Relaxed structures: I4/mmm TiGa3(001) on P4/nmm AgLaOS(001)

5 cells of TiGa3(001) on 4 of AgLaOS(001), with [2-10] along [100]; the film is strained by −3.4% and −3.4% in the plane and +1.9% along its normal. The learned potential PET-MAD placed the film on the substrate, for up to three pairs of terminations. DFT then relaxed up to 6 Å on each side of the interface, with the rest of the substrate held and the rest of the film rigid, and the same atoms of each slab alone.

The interface (16 Ag, 45 Ga, 16 La, 16 O, 16 S and 15 Ti atoms), relaxed in r2SCAN+rVV10:
124
Lattice="8.1043 0 0 0 8.1043 0 0 0 44.8" pbc="T T F"
Ag 0.002 4.048 7.127
Ag 4.054 4.048 7.127
Ag 0.002 8.1 7.127
Ag 4.054 8.1 7.127
S 4.042 2.021 8.331
S 8.094 2.021 8.331
S 4.042 6.073 8.331
S 8.094 6.073 8.331
La 2.024 0 9.98
La 6.076 0 9.98
La 2.024 4.052 9.98
La 6.076 4.052 9.98
O 2.026 2.026 11.196
O 6.078 2.026 11.196
O 4.051 4.051 11.17
O 8.103 4.051 11.17
O 2.026 6.078 11.196
O 6.078 6.078 11.196
O 4.051 8.103 11.17
O 8.103 8.103 11.17
La 0 2.026 12.426
La 4.052 2.026 12.426
La 0 6.078 12.426
La 4.052 6.078 12.426
S 2.026 0 13.961
S 6.078 0 13.961
S 2.026 4.052 13.961
S 6.078 4.052 13.961
Ag 0 0 15.699
Ag 4.052 0 15.699
Ag 2.026 2.026 15.699
Ag 6.078 2.026 15.699
Ag 0 4.052 15.699
Ag 4.052 4.052 15.699
Ag 2.026 6.078 15.699
Ag 6.078 6.078 15.699
S 0 2.026 17.437
S 4.052 2.026 17.437
S 0 6.078 17.437
S 4.052 6.078 17.437
La 2.026 0 18.972
La 6.078 0 18.972
La 2.026 4.052 18.972
La 6.078 4.052 18.972
O 4.052 0.005 20.195
O 2.037 2.028 20.217
O 6.073 2.019 20.211
O 4.041 4.046 20.191
O 0.011 4.058 20.191
O 2.015 6.076 20.217
O 6.084 6.085 20.211
O 0 8.1 20.195
La 0.01 2.025 21.384
La 4.042 6.079 21.384
La 4.051 2.024 21.476
La 0.001 6.08 21.476
S 6.078 4.052 22.869
S 2.026 8.103 22.983
S 6.077 -0.001 23.128
S 2.025 4.051 23.201
Ag 6.569 2.147 24.392
Ag 5.582 5.956 24.392
Ag 1.54 1.904 24.519
Ag 2.506 6.197 24.518
Ga 6.074 4.051 26.108
Ga 7.704 0.712 26.199
Ga 4.445 7.387 26.203
Ga 2.901 2.438 26.636
Ga 1.144 5.662 26.635
Ti 0.363 3.216 26.733
Ti 3.682 4.884 26.733
Ti 2.022 8.102 26.722
Ti 5.317 1.619 26.846
Ti 6.833 6.482 26.846
Ga 3.646 0.808 28.906
Ga 1.202 1.605 28.852
Ga 6.892 2.426 28.877
Ga 4.467 3.262 28.915
Ga 2.022 4.05 28.891
Ga 7.682 4.838 28.915
Ga 5.256 5.674 28.876
Ga 2.842 6.495 28.851
Ga 0.398 7.292 28.906
Ga 6.074 8.102 28.931
Ti 7.698 0.81 31.147
Ga 5.268 1.616 31.111
Ga 0.4 3.238 31.099
Ga 3.645 4.862 31.099
Ga 6.88 6.484 31.111
Ti 4.45 7.29 31.147
Ga 2.022 8.102 31.09
Ti 2.835 2.429 31.158
Ti 6.074 4.05 31.15
Ti 1.209 5.671 31.158
Ga 3.643 0.808 33.367
Ga 1.212 1.619 33.366
Ga 6.884 2.429 33.367
Ga 4.454 3.24 33.366
Ga 2.022 4.05 33.367
Ga 7.695 4.861 33.366
Ga 5.264 5.671 33.367
Ga 2.833 6.482 33.366
Ga 0.401 7.292 33.367
Ga 6.074 8.103 33.366
Ti 5.264 1.618 35.507
Ti 0.401 3.239 35.507
Ti 3.643 4.859 35.507
Ti 6.885 6.48 35.507
Ti 2.022 8.101 35.507
Ga 7.696 0.807 35.663
Ga 2.833 2.428 35.663
Ga 6.075 4.049 35.663
Ga 1.212 5.67 35.663
Ga 4.454 7.291 35.663
Ga 6.072 0.002 37.813
Ga 3.642 0.809 37.819
Ga 1.21 1.622 37.813
Ga 6.884 2.43 37.819
Ga 4.451 3.243 37.813
Ga 2.021 4.051 37.819
Ga 7.693 4.864 37.813
Ga 5.263 5.672 37.819
Ga 2.83 6.485 37.813
Ga 0.401 7.293 37.819

The strained slab of I4/mmm TiGa3(001) alone (45 Ga and 15 Ti atoms), relaxed in r2SCAN+rVV10:
60
Lattice="8.1043 0 0 0 8.1043 0 0 0 25.6" pbc="T T F"
Ga 7.691 0.809 7.071
Ga 2.828 2.431 7.081
Ga 6.071 4.052 7.078
Ga 1.208 5.673 7.075
Ga 4.45 7.295 7.077
Ti 2.018 0 7.536
Ti 5.261 1.622 7.537
Ti 0.397 3.241 7.537
Ti 3.64 4.863 7.537
Ti 6.881 6.484 7.537
Ga 6.071 0.001 9.63
Ga 3.639 0.812 9.63
Ga 1.207 1.622 9.63
Ga 6.881 2.432 9.63
Ga 4.45 3.243 9.63
Ga 2.018 4.053 9.63
Ga 7.691 4.864 9.63
Ga 5.26 5.674 9.63
Ga 2.829 6.485 9.63
Ga 0.398 7.295 9.63
Ga 2.018 0.001 11.837
Ga 5.26 1.622 11.837
Ga 0.397 3.243 11.837
Ga 3.639 4.864 11.837
Ga 6.881 6.484 11.837
Ti 7.691 0.811 11.905
Ti 2.829 2.432 11.904
Ti 6.071 4.053 11.904
Ti 1.208 5.674 11.905
Ti 4.45 7.295 11.905
Ga 6.071 0.002 14.111
Ga 3.639 0.811 14.112
Ga 1.208 1.623 14.111
Ga 6.881 2.432 14.112
Ga 4.45 3.244 14.111
Ga 2.018 4.053 14.112
Ga 7.691 4.864 14.111
Ga 5.26 5.674 14.112
Ga 2.829 6.485 14.111
Ga 0.397 7.295 14.112
Ti 2.018 0 16.251
Ti 5.26 1.621 16.251
Ti 0.398 3.242 16.251
Ti 3.639 4.863 16.251
Ti 6.881 6.484 16.251
Ga 7.692 0.81 16.407
Ga 2.829 2.431 16.407
Ga 6.071 4.052 16.407
Ga 1.208 5.673 16.407
Ga 4.45 7.294 16.407
Ga 6.068 0.005 18.557
Ga 3.638 0.813 18.563
Ga 1.206 1.626 18.557
Ga 6.88 2.434 18.563
Ga 4.447 3.247 18.557
Ga 2.018 4.054 18.563
Ga 7.689 4.867 18.557
Ga 5.259 5.675 18.563
Ga 2.827 6.488 18.557
Ga 0.397 7.296 18.563

The interface (16 Ag, 45 Ga, 16 La, 16 O, 16 S and 15 Ti atoms), relaxed in r2SCAN+rVV10:
124
Lattice="8.1043 0 0 0 8.1043 0 0 0 44.8" pbc="T T F"
Ag 0.002 4.048 6.96
Ag 4.054 4.048 6.96
Ag 0.002 8.1 6.96
Ag 4.054 8.1 6.96
S 4.042 2.021 8.163
S 8.094 2.021 8.163
S 4.042 6.073 8.163
S 8.094 6.073 8.163
La 2.024 0 9.812
La 6.076 0 9.812
La 2.024 4.052 9.812
La 6.076 4.052 9.812
O 2.026 2.026 11.029
O 6.078 2.026 11.029
O 4.051 4.051 11.002
O 8.103 4.051 11.002
O 2.026 6.078 11.029
O 6.078 6.078 11.029
O 4.051 8.103 11.002
O 8.103 8.103 11.002
La 0 2.026 12.258
La 4.052 2.026 12.258
La 0 6.078 12.258
La 4.052 6.078 12.258
S 2.026 0 13.793
S 6.078 0 13.793
S 2.026 4.052 13.793
S 6.078 4.052 13.793
Ag 0 0 15.531
Ag 4.052 0 15.531
Ag 2.026 2.026 15.531
Ag 6.078 2.026 15.531
Ag 0 4.052 15.531
Ag 4.052 4.052 15.531
Ag 2.026 6.078 15.531
Ag 6.078 6.078 15.531
S 0 2.026 17.269
S 4.052 2.026 17.269
S 0 6.078 17.269
S 4.052 6.078 17.269
La 2.026 0 18.805
La 6.078 0 18.805
La 2.026 4.052 18.805
La 6.078 4.052 18.805
O 0.006 0.005 20.035
O 6.086 2.021 20.043
O 0.006 4.048 20.017
O 4.046 4.057 20.017
O 6.071 6.083 20.043
O 4.046 8.1 20.036
O 2.021 2.023 20.057
O 2.032 6.082 20.057
La 4.056 2.031 21.227
La 8.101 6.073 21.227
La 0.004 2.03 21.302
La 4.049 6.074 21.303
S 2.026 4.056 22.842
S 6.078 4.051 22.804
S 6.079 8.103 22.819
S 2.028 0.005 23.044
Ag 5.718 1.997 24.246
Ag 6.452 6.106 24.246
Ag 2.603 2.162 24.393
Ag 1.449 5.952 24.391
Ga 6.074 0.005 26.151
Ga 4.5 3.204 26.328
Ga 2.025 4.058 26.291
Ga 7.653 4.909 26.331
Ga 3.654 0.781 26.385
Ga 0.391 7.334 26.38
Ga 1.161 1.583 26.475
Ga 6.928 2.468 26.474
Ga 5.223 5.646 26.471
Ga 2.885 6.531 26.476
Ga 2.843 2.424 28.516
Ga 1.203 5.693 28.515
Ti 2.023 0.006 28.618
Ga 7.691 0.836 28.636
Ti 5.26 1.6 28.632
Ti 0.407 3.272 28.569
Ga 6.075 4.059 28.571
Ti 3.639 4.844 28.572
Ti 6.89 6.517 28.63
Ga 4.459 7.28 28.638
Ga 6.076 0.006 30.83
Ga 3.644 0.827 30.822
Ga 1.216 1.625 30.81
Ga 6.881 2.442 30.817
Ga 4.447 3.254 30.809
Ga 2.023 4.058 30.79
Ga 7.704 4.862 30.809
Ga 5.27 5.674 30.817
Ga 2.831 6.491 30.81
Ga 0.402 7.289 30.821
Ti 7.696 0.816 32.986
Ti 2.834 2.437 32.986
Ti 6.075 4.058 32.986
Ti 1.213 5.679 32.986
Ti 4.454 7.3 32.986
Ga 2.023 0.005 33.126
Ga 5.265 1.626 33.126
Ga 0.402 3.247 33.126
Ga 3.644 4.868 33.126
Ga 6.886 6.489 33.126
Ga 6.081 0.01 35.262
Ga 3.647 0.818 35.261
Ga 1.218 1.631 35.262
Ga 6.889 2.439 35.261
Ga 4.46 3.251 35.262
Ga 2.026 4.059 35.261
Ga 7.702 4.872 35.262
Ga 5.268 5.68 35.261
Ga 2.839 6.493 35.262
Ga 0.405 7.301 35.261
Ti 2.021 0.003 37.4
Ti 5.263 1.624 37.4
Ti 0.4 3.245 37.4
Ti 3.642 4.866 37.4
Ti 6.883 6.487 37.4
Ga 7.695 0.812 37.905
Ga 2.833 2.433 37.905
Ga 6.074 4.054 37.905
Ga 1.212 5.675 37.905
Ga 4.454 7.295 37.905

The strained slab of I4/mmm TiGa3(001) alone (45 Ga and 15 Ti atoms), relaxed in r2SCAN+rVV10:
60
Lattice="8.1043 0 0 0 8.1043 0 0 0 25.6" pbc="T T F"
Ga 6.075 0.008 6.96
Ga 3.644 0.818 6.959
Ga 1.212 1.629 6.959
Ga 6.885 2.439 6.96
Ga 4.454 3.249 6.959
Ga 2.023 4.06 6.958
Ga 7.696 4.871 6.959
Ga 5.265 5.681 6.96
Ga 2.834 6.491 6.96
Ga 0.402 7.302 6.959
Ga 7.696 0.818 9.13
Ga 2.833 2.439 9.129
Ga 6.075 4.06 9.13
Ga 1.213 5.681 9.129
Ga 4.454 7.301 9.13
Ti 2.023 0.007 9.275
Ti 5.265 1.628 9.276
Ti 0.402 3.249 9.275
Ti 3.644 4.87 9.275
Ti 6.886 6.491 9.276
Ga 6.075 0.007 11.461
Ga 3.644 0.818 11.461
Ga 1.213 1.628 11.461
Ga 6.886 2.439 11.462
Ga 4.454 3.249 11.461
Ga 2.023 4.059 11.461
Ga 7.696 4.87 11.461
Ga 5.265 5.68 11.462
Ga 2.834 6.491 11.461
Ga 0.402 7.301 11.461
Ti 7.696 0.817 13.64
Ti 2.833 2.438 13.64
Ti 6.075 4.059 13.64
Ti 1.212 5.68 13.64
Ti 4.454 7.301 13.64
Ga 2.023 0.006 13.78
Ga 5.264 1.627 13.78
Ga 0.402 3.248 13.78
Ga 3.643 4.869 13.78
Ga 6.885 6.49 13.78
Ga 6.08 0.011 15.916
Ga 3.647 0.819 15.916
Ga 1.218 1.632 15.916
Ga 6.888 2.44 15.916
Ga 4.459 3.252 15.916
Ga 2.026 4.061 15.916
Ga 7.701 4.873 15.916
Ga 5.267 5.681 15.916
Ga 2.839 6.494 15.916
Ga 0.405 7.302 15.916
Ti 2.02 0.004 18.054
Ti 5.262 1.625 18.054
Ti 0.4 3.246 18.054
Ti 3.641 4.867 18.054
Ti 6.883 6.488 18.054
Ga 7.695 0.813 18.559
Ga 2.832 2.434 18.559
Ga 6.074 4.055 18.559
Ga 1.212 5.676 18.559
Ga 4.453 7.297 18.559
